Relaxed surfaces of Nb3AlC (Cmcm)

Miller indices refer to the conventional cell with roughly a = 3.3 Å, b = 10.9 Å, c = 8.6 Å. A slab's termination, or an adsorbate's site, needn't be the most stable one. Unless it was free, the lattice is the bulk crystal's, which may come from another functional.

A (130) slab (10 Al, 10 C and 30 Nb atoms), relaxed in r2SCAN:
50
Lattice="7.2969 0 0 0 8.5321 0 0 0 25.5917" pbc="T T F"
Al 2.146 6.399 7.209
C 5.17 0.061 7.91
C 5.17 4.205 7.91
Nb 7.255 4.742 7.885
Nb 4.854 6.399 7.866
Nb 7.255 8.057 7.885
Nb 3.092 0.37 8.227
Al 0.958 2.133 8.151
Nb 3.092 3.896 8.227
Nb 5.575 2.133 8.466
Al 7.108 6.399 9.912
Nb 2.512 6.399 9.969
Nb 5.073 4.631 10.204
Nb 5.073 8.167 10.204
C 2.912 0.002 10.345
C 2.912 4.264 10.345
Nb 0.767 0.423 10.553
Nb 0.767 3.843 10.553
Nb 3.314 2.133 10.652
Al 6.003 2.133 11.072
Al 5.008 6.399 12.281
Nb 2.91 4.645 12.489
Nb 0.421 6.399 12.5
Nb 2.91 8.153 12.489
C 0.794 0 12.796
C 0.794 4.266 12.796
Nb 5.976 0.379 13.103
Nb 1.168 2.133 13.091
Nb 5.976 3.887 13.103
Al 3.878 2.133 13.31
Al 2.882 6.399 14.52
Nb 5.572 6.399 14.94
Nb 0.822 4.689 15.039
Nb 0.822 8.109 15.039
C 5.974 4.268 15.247
C 5.974 8.53 15.247
Nb 3.813 0.365 15.387
Nb 3.813 3.901 15.387
Nb 6.374 2.133 15.623
Al 1.778 2.133 15.68
Nb 3.31 6.399 17.125
Nb 5.794 4.636 17.365
Al 0.631 6.399 17.44
Nb 5.794 8.162 17.365
Nb 1.631 0.475 17.707
Nb 4.032 2.133 17.725
Nb 1.631 3.791 17.707
C 3.716 4.327 17.681
C 3.716 8.471 17.681
Al 6.74 2.133 18.383

A (001) slab (4 Al, 4 C and 12 Nb atoms), relaxed in r2SCAN with the first 10 atoms held:
20
Lattice="3.2471 0 0 1.6236 5.4333 0 0 0 30.1109" pbc="T T F"
Nb 1.624 1.427 11.656
C 0 0 12.056
Nb 3.247 4.007 12.455
Nb 3.247 0.502 14.189
Al 1.624 2.665 14.189
Nb 3.247 4.007 15.922
C 0 0 16.322
Nb 1.624 1.427 16.721
Al 3.247 2.768 18.455
Nb 1.624 4.932 18.455
Nb 3.247 4.009 7.518
C 1.624 5.419 7.643
Nb 1.624 1.372 8.238
Al 3.247 2.749 9.93
Nb 1.624 4.954 9.911
Nb 1.624 1.44 20.174
C 1.624 5.419 20.557
Nb 3.247 3.934 21.001
Nb 3.247 0.584 22.537
Al 1.624 2.735 22.913

A (010) slab (6 Al, 6 C and 18 Nb atoms), relaxed in r2SCAN with the first 10 atoms held:
30
Lattice="3.2471 0 0 0 8.5321 0 0 0 29.8415" pbc="T T F"
Nb 1.624 4.666 12.823
Nb 1.624 8.132 12.823
Nb 0 2.133 13.749
C 0 0 14.25
C 0 4.266 14.25
Nb 0 6.399 14.752
Nb 1.624 0.4 15.677
Nb 1.624 3.866 15.677
Al 1.624 6.399 16.915
Al 0 2.133 17.018
Nb 0 4.954 7.51
Nb 0 7.845 7.51
Nb 1.624 2.133 8.366
C 1.624 4.295 8.747
C 1.624 8.504 8.747
Nb 1.624 6.399 9.443
Nb 0 0.388 10.192
Nb 0 3.878 10.192
Al 1.624 2.133 11.551
Al 0 6.399 11.554
Nb 0 4.656 18.252
Nb 0 8.142 18.252
Nb 1.624 2.133 19.201
C 1.624 0 19.705
C 1.624 4.266 19.705
Nb 1.624 6.399 20.104
Nb 0 0.376 21.082
Nb 0 3.89 21.082
Al 0 6.399 22.291
Al 1.624 2.133 22.434

A (150) slab (12 Al, 12 C and 36 Nb atoms), relaxed in r2SCAN:
60
Lattice="8.5321 0 0 0 9.7684 0 0 0 24.7991" pbc="T T F"
Al 2.133 5.371 7.423
Nb 0.542 3.083 7.743
Nb 3.724 3.083 7.743
C 0.064 1.016 7.842
C 4.202 1.016 7.842
Nb 6.399 1.328 7.817
Al 6.399 6.457 8.195
Nb 4.75 8.737 8.321
Nb 8.048 8.737 8.321
Nb 2.133 0.69 8.465
Al 2.133 7.829 8.853
Nb 6.399 3.906 9.303
Nb 0.32 5.848 9.394
Nb 3.946 5.848 9.394
C 0.007 3.734 9.695
C 4.259 3.734 9.695
Nb 4.617 1.598 10.051
Nb 8.181 1.598 10.051
Nb 2.133 3.419 10.144
Al 6.399 9.332 10.286
Nb 6.399 6.739 11.032
Al 2.133 0.883 11.109
Nb 0.415 8.565 11.166
Nb 3.851 8.565 11.166
C 4.269 6.442 11.484
C 8.529 6.442 11.484
Nb 4.661 4.286 11.748
Nb 8.137 4.286 11.748
Nb 2.133 6.14 11.843
Al 6.399 2.184 11.991
Al 2.133 3.591 12.808
Nb 6.399 9.404 12.956
Nb 0.395 1.489 13.051
Nb 3.871 1.489 13.051
C 0.003 9.101 13.316
C 4.263 9.101 13.316
Nb 4.681 6.979 13.633
Nb 8.117 6.979 13.633
Al 6.399 4.892 13.69
Nb 2.133 8.804 13.767
Al 2.133 6.211 14.513
Nb 6.399 2.357 14.656
Nb 0.351 4.177 14.749
Nb 3.915 4.177 14.749
C 4.273 2.041 15.104
C 8.526 2.041 15.104
Nb 4.586 9.696 15.405
Nb 8.212 9.696 15.405
Nb 2.133 1.87 15.496
Al 6.399 7.715 15.946
Nb 6.399 5.085 16.334
Nb 0.484 6.807 16.478
Nb 3.782 6.807 16.478
Al 2.133 9.087 16.604
Nb 2.133 4.447 16.982
C 4.33 4.759 16.957
C 8.468 4.759 16.957
Nb 4.808 2.692 17.056
Nb 7.99 2.692 17.056
Al 6.399 0.405 17.376
